Relaxed structures from a DFT study of the aqueous cleavage of the Si-N bond of Si(NH2)(OH)2-NH2 (a cluster model of silicon nitride) by HF with H3O⁺; 3 further explicit waters, its parts already together

They can include metastable forms and fragments. Learned potentials proposed many of the starting structures.

The reactants' complex (1 F, 16 H, 2 N, 6 O and 1 Si atoms, charge +1, singlet), relaxed in B3LYP-D4 in a continuum of water:
26
pbc="F F F"
N -0.379 0.58 -0.777
Si -0.254 0.046 0.953
O -0.305 1.352 1.886
O 0.902 -0.998 1.1
N -1.872 -0.73 1.231
F 1.756 -2.523 -0.462
O 1.783 2.329 -1.021
O 1.668 3.127 1.671
O -0.102 -1.864 -2.231
O -2.37 -2.488 -0.83
H -0.316 -0.223 -1.445
H 0.429 1.227 -0.988
H 0.43 2.028 1.873
H 1.349 -1.789 0.299
H -1.903 -1.224 2.135
H -2.097 -1.452 0.482
H -1.238 1.102 -0.999
H 1.419 4.052 1.833
H 1.872 2.671 -0.104
H -2.653 -0.059 1.243
H 2.443 2.97 2.235
H 2.625 1.888 -1.21
H 0.669 -2.215 -1.721
H 0.093 -2.004 -3.17
H -1.583 -2.379 -1.417
H -2.366 -3.422 -0.567

The products' complex (1 F, 16 H, 2 N, 6 O and 1 Si atoms, charge +1, singlet), relaxed in B3LYP-D4 in a continuum of water:
26
pbc="F F F"
N -1.29 1.883 1.861
Si -1.532 0.647 0.372
O -0.174 1.321 -0.313
O -3.021 1.358 0.147
N 2.223 0.466 0.941
F -1.786 -0.464 -0.932
O -1.321 -0.58 1.482
O 0.95 0.434 -2.628
O 0.212 -2.102 -1.773
O 1.947 -2.253 0.359
H -1.337 2.86 1.558
H -2.007 1.762 2.582
H 0.118 1.002 -1.204
H -3.54 0.989 -0.582
H 2.247 0.655 1.949
H 1.382 0.915 0.517
H -0.384 1.761 2.324
H -1.38 -1.475 1.117
H 1.525 -2.751 1.076
H 1.302 -2.279 -0.388
H 0.781 -0.53 -2.526
H 0.513 0.679 -3.457
H 3.074 0.843 0.51
H -0.042 -2.885 -2.286
H -0.625 -1.684 -1.481
H 2.165 -0.571 0.773

An intermediate (1 F, 16 H, 2 N, 6 O and 1 Si atoms, charge +1, singlet), relaxed in B3LYP-D4 in a continuum of water:
26
pbc="F F F"
N -1.168 1.345 -1.201
Si 0.578 1.212 -0.37
O 0.828 2.783 -0.83
O 0.906 -0.03 -1.433
N 2.35 1.083 0.45
F -2.602 0.038 1.19
O -0.052 0.854 1.118
O -0.996 -2.055 -1.779
O 0.552 -1.727 2.055
O -1.797 -2.141 0.772
H -1.724 0.487 -1.133
H -1.736 2.095 -0.793
H 1.659 3.228 -0.61
H 1.785 -0.437 -1.445
H 2.463 1.759 1.214
H 3.125 1.25 -0.203
H -1.082 1.56 -2.2
H -1.021 0.692 1.199
H -0.593 -2.873 -2.109
H 2.516 0.16 0.868
H -0.265 -1.398 -1.744
H -1.522 -2.169 -0.19
H 0.551 -1.817 3.02
H 0.459 -0.764 1.883
H -2.269 -0.99 0.989
H -0.943 -2.145 1.283

An intermediate (1 F, 16 H, 2 N, 6 O and 1 Si atoms, charge +1, singlet), relaxed in B3LYP-D4 in a continuum of water:
26
pbc="F F F"
N -2.436 -1.317 1.184
Si -0.623 -1.376 0.536
O -0.247 -0.136 1.55
O -1.166 -1.135 -0.988
N 1.231 -1.619 -0.034
F -0.542 -2.911 1.102
O 0.553 -0.088 -2.776
O -1.065 2.344 0.375
O 1.233 1.954 -1.056
O 2.183 0.99 1.365
H -2.878 -0.41 1.002
H -3.032 -2.025 0.741
H -0.953 1.511 0.88
H 0.368 2.196 -0.636
H 1.636 -0.795 -0.49
H 1.319 -2.392 -0.702
H 1.849 -1.847 0.752
H 0.109 0.255 -3.566
H 0.826 0.71 -2.26
H -0.543 -0.822 -1.697
H -1.897 2.233 -0.11
H 2.002 1.433 0.502
H 1.581 2.776 -1.435
H -2.495 -1.474 2.195
H 2.309 1.71 2.001
H 0.678 0.236 1.565

An intermediate (1 F, 16 H, 2 N, 6 O and 1 Si atoms, charge +1, singlet), relaxed in B3LYP-D4 in a continuum of water:
26
pbc="F F F"
N -1.425 0.199 -0.963
Si -0.718 -0.031 0.734
O -0.98 1.141 1.851
O 0.004 -1.469 0.943
N -2.397 -0.814 1.319
F 1.603 -2.515 -0.725
O 0.788 0.834 0.103
O 1.137 2.955 1.634
O -0.196 -1.788 -2.488
O 2.808 -0.299 -0.899
H -0.983 -0.511 -1.614
H -1.198 1.122 -1.351
H -0.33 1.868 1.949
H 0.706 -1.85 0.326
H -2.307 -1.142 2.287
H -2.671 -1.635 0.767
H -2.441 0.082 -1.05
H 1.048 3.855 1.281
H 1.071 1.67 0.568
H -3.191 -0.163 1.311
H 1.888 2.982 2.249
H 1.623 0.379 -0.327
H 0.527 -2.123 -1.89
H 0.257 -1.459 -3.279
H 2.931 -0.052 -1.829
H 2.445 -1.239 -0.905

An intermediate (1 F, 16 H, 2 N, 6 O and 1 Si atoms, charge +1, singlet), relaxed in B3LYP-D4 in a continuum of water:
26
pbc="F F F"
N 1.536 0.764 -0.566
Si -0.392 0.581 -0.784
O -0.154 -1.05 -1.317
O -0.645 2.13 -0.055
N -2.313 0.38 -1.034
F -0.273 1.223 -2.345
O -0.542 -0.105 0.914
O 0.662 -2.214 1.765
O 1.871 -2.696 -0.596
O -0.7 1.927 2.609
H 1.913 0.16 0.171
H 1.808 1.722 -0.33
H -0.227 -1.142 -2.277
H -0.701 2.86 -0.685
H -2.756 -0.06 -0.222
H -2.543 -0.205 -1.843
H 2.033 0.513 -1.426
H -0.062 -0.955 1.224
H -0.57 0.547 1.673
H -2.78 1.281 -1.171
H 1.211 -2.511 0.993
H 1.295 -1.976 2.461
H 1.717 -3.574 -0.974
H 1.145 -2.121 -0.954
H -0.663 2.361 1.723
H 0.133 2.162 3.047
